Relaxed point defects in Sr2FeMnO6 (R-3m)

Each is one defect in a periodic cell, named by the atoms that it adds and removes. Nearby atoms may have rearranged, and its site needn't be the most stable one. Unless it was free, the lattice is the bulk crystal's, which may come from another functional.

One O vacancy (Fe24Mn24O143Sr48, net moment 1.3 μB), relaxed in r2SCAN+U:
239
Lattice="0 -9.4421 0 -8.1771 -4.7211 0 0 -3.1474 -35.9027" pbc="T T T"
O -2.711 -12.592 -35.892
O -1.353 -10.241 -35.892
O -6.872 -10.136 -35.759
O -5.562 -7.865 -35.759
Fe -8.164 -14.183 -34.802
Fe -5.368 -9.49 -34.85
Fe -2.702 -4.723 -34.802
O -8.071 -15.862 -33.709
O -6.825 -13.387 -33.708
O -4.027 -13.338 -33.709
Sr -2.708 -11.026 -33.683
O -5.531 -10.895 -33.65
O -1.365 -8.727 -33.709
O -4.232 -8.646 -33.65
Sr -0.036 -6.391 -33.699
O -2.722 -6.28 -33.708
Sr -5.385 -6.216 -33.699
O -1.202 -3.963 -33.709
Fe -5.433 -12.585 -32.555
Fe -2.72 -7.886 -32.555
Fe -0.043 -3.122 -32.506
O -7.986 -9.492 -31.622
O -6.675 -7.222 -31.622
O -5.409 -14.228 -31.503
O -4.031 -11.827 -31.467
O -2.676 -9.48 -31.467
O -1.285 -7.086 -31.503
O -6.763 -11.868 -31.389
O -1.324 -11.825 -31.361
O -4.007 -7.093 -31.389
Sr -8.166 -14.142 -31.331
Sr -2.738 -4.741 -31.331
Sr -5.385 -9.48 -31.244
Mn -8.149 -11.013 -30.457
Mn -5.44 -6.32 -30.457
Mn -2.722 -11.018 -30.398
O -6.748 -15.041 -29.288
O -1.25 -5.519 -29.288
Sr -5.474 -12.59 -29.186
O -6.943 -10.27 -29.156
O -4.004 -10.278 -29.214
Sr -2.736 -7.848 -29.186
O -5.479 -7.736 -29.156
O -0.03 -7.699 -29.176
O -4.25 -5.567 -29.176
O -2.755 -12.444 -29.123
O -1.503 -10.276 -29.124
Sr -0.031 -3.129 -29.148
Mn -5.531 -6.265 -27.959
Mn -0.065 -6.24 -27.959
Mn -2.795 -10.975 -27.922
O -5.584 -14.088 -26.991
O -4.211 -11.735 -26.951
O -2.845 -9.369 -26.952
O -6.939 -7.013 -26.968
O -1.493 -7.003 -26.991
O -0.122 -4.647 -26.968
O -6.948 -11.731 -26.851
Sr -5.52 -9.402 -26.903
Sr -0.079 -9.396 -26.87
O -4.217 -7 -26.851
Sr -2.805 -4.675 -26.87
O -1.486 -11.731 -26.826
Mn -5.531 -12.549 -25.901
Mn -2.8 -7.819 -25.901
Mn -0.072 -3.105 -25.889
O -4.249 -13.295 -24.726
O -6.965 -8.568 -24.715
O -1.514 -8.557 -24.726
O -6.743 -13.296 -24.645
O -5.493 -11.129 -24.643
O -0.032 -11.125 -24.637
Sr -2.771 -10.99 -24.625
O -4.011 -8.563 -24.644
O -2.76 -6.397 -24.645
Sr -5.494 -6.274 -24.633
Sr -0.039 -6.269 -24.633
O -1.284 -3.851 -24.637
Mn -5.465 -12.586 -23.409
Mn -2.735 -7.858 -23.409
Mn -0.009 -3.142 -23.402
Sr -5.458 -9.438 -22.486
Sr -0.007 -9.438 -22.484
Sr -2.733 -4.717 -22.484
O -5.434 -14.172 -22.408
O -6.794 -11.816 -22.351
O -4.074 -11.817 -22.412
O -8.157 -9.449 -22.405
O -2.706 -9.448 -22.413
O -6.799 -7.095 -22.404
O -4.067 -7.093 -22.351
O -1.347 -7.092 -22.408
O -1.342 -11.815 -22.348
Fe -2.73 -11.013 -21.279
Fe -5.455 -6.293 -21.277
Fe -0.003 -6.293 -21.277
O -6.845 -14.932 -20.171
Sr -5.457 -12.587 -20.159
O -4.119 -10.211 -20.175
Sr -2.731 -7.866 -20.159
O -1.394 -5.49 -20.171
Sr -0.005 -3.145 -20.156
O -2.743 -12.596 -20.141
O -6.816 -10.212 -20.142
O -1.366 -10.211 -20.142
O -5.467 -7.875 -20.141
O -0.017 -7.875 -20.142
O -4.091 -5.49 -20.142
Fe -5.458 -9.438 -19.064
Fe -0.007 -9.438 -19.064
Fe -2.733 -4.717 -19.064
O -6.816 -13.377 -17.953
O -5.451 -11.015 -17.954
Sr -2.729 -11.014 -17.95
O -0.001 -11.015 -17.953
O -4.089 -8.657 -17.953
O -2.727 -6.294 -17.953
O -1.365 -3.934 -17.952
O -6.814 -8.656 -17.947
O -1.363 -8.655 -17.947
Sr -5.454 -6.293 -17.95
Sr -0.003 -6.293 -17.95
O -4.089 -3.935 -17.947
Fe -5.451 -12.59 -16.835
Fe -2.725 -7.869 -16.835
Fe 0.001 -3.148 -16.834
O -4.094 -11.813 -15.756
O -8.171 -9.432 -15.755
O -2.719 -9.432 -15.754
O -6.82 -7.092 -15.755
O -1.369 -7.092 -15.755
O -5.446 -4.711 -15.754
O -6.797 -11.813 -15.738
Sr -5.452 -9.442 -15.741
Sr 0 -9.442 -15.74
O -4.071 -7.092 -15.738
Sr -2.726 -4.721 -15.741
O -1.345 -2.371 -15.737
Fe -2.727 -11.015 -14.623
Fe -5.453 -6.294 -14.623
Fe -0.002 -6.294 -14.623
O -6.83 -10.219 -13.503
O -4.107 -10.219 -13.546
O -1.379 -10.219 -13.501
O -5.469 -7.861 -13.504
O -0.018 -7.861 -13.502
O -6.833 -5.498 -13.544
O -4.104 -5.498 -13.503
O -1.381 -5.498 -13.546
O -2.743 -3.14 -13.503
Sr -5.449 -12.592 -13.406
Sr -8.175 -7.87 -13.406
Sr -2.723 -7.87 -13.406
Mn -8.172 -14.166 -12.494
Mn -5.446 -9.446 -12.496
Mn -2.72 -4.724 -12.496
O -6.903 -13.455 -11.26
Sr -8.147 -11.034 -11.263
Sr -2.695 -11.033 -11.263
O -5.426 -10.9 -11.261
O -4.177 -8.734 -11.262
Sr -5.422 -6.312 -11.263
O -8.153 -6.179 -11.259
O -2.701 -6.179 -11.261
O -1.45 -4.014 -11.261
O -6.672 -8.738 -11.2
O -1.221 -8.737 -11.196
O -3.946 -4.016 -11.199
Mn -8.121 -14.195 -10.004
Mn -5.395 -9.474 -10.006
Mn -2.67 -4.754 -10.006
Sr -5.394 -12.622 -8.99
O -6.719 -10.282 -8.95
O -3.99 -10.282 -9.046
Sr -8.12 -7.902 -8.99
O -5.359 -7.923 -8.952
Sr -2.669 -7.901 -8.986
O -6.718 -5.563 -9.045
O -3.994 -5.56 -8.951
O -1.267 -5.565 -9.046
O -2.632 -3.202 -8.951
O -8.082 -12.646 -8.945
O -1.266 -10.283 -8.944
Mn -8.122 -11.045 -7.958
Mn -2.673 -11.049 -7.958
Mn -5.395 -6.327 -7.961
O -3.955 -11.752 -6.751
O -8.154 -9.583 -6.751
Sr -8.155 -14.176 -6.712
O -6.902 -11.742 -6.668
O -2.701 -9.59 -6.745
Sr -5.431 -9.452 -6.71
O -6.675 -7.03 -6.748
O -4.175 -7.032 -6.679
O -1.222 -7.028 -6.745
O -5.426 -4.867 -6.747
Sr -2.707 -4.733 -6.71
O -1.459 -2.315 -6.668
Mn -2.733 -11.016 -5.468
Mn -5.452 -6.294 -5.474
Mn -0.003 -6.288 -5.468
Sr -5.459 -12.587 -4.568
Sr -2.727 -7.867 -4.574
Sr -0.006 -3.142 -4.568
O -4.134 -10.205 -4.505
O -6.837 -5.495 -4.497
O -1.406 -5.481 -4.505
O -6.872 -10.185 -4.399
O -1.408 -10.219 -4.417
O -5.487 -7.84 -4.409
O -0.032 -7.835 -4.417
O -4.131 -5.492 -4.409
O -2.793 -3.119 -4.4
Fe -8.172 -14.166 -3.356
Fe -5.449 -9.438 -3.342
Fe -2.728 -4.725 -3.342
O -6.769 -13.386 -2.21
Sr -8.169 -11.007 -2.228
O -5.422 -11.045 -2.243
Sr -2.729 -11.028 -2.228
O -4.039 -8.672 -2.231
O -1.359 -8.657 -2.168
O -8.146 -6.329 -2.21
Sr -5.452 -6.295 -2.244
O -2.686 -6.329 -2.231
O -1.323 -3.945 -2.243
O -6.768 -8.63 -2.115
O -4.087 -3.987 -2.115
Fe -2.695 -7.886 -1.15
Fe -5.451 -12.593 -1.118
Fe -8.174 -7.867 -1.118
Sr -0.03 -9.425 -0.074
O -4.051 -7.103 -0.056
O -6.819 -11.768 -0.039
O -4.124 -11.799 -0.007
Sr -5.44 -9.459 -0.009
Sr -2.705 -4.722 -0.009
O -0.021 -4.692 -0.007
O -1.395 -2.373 -0.039
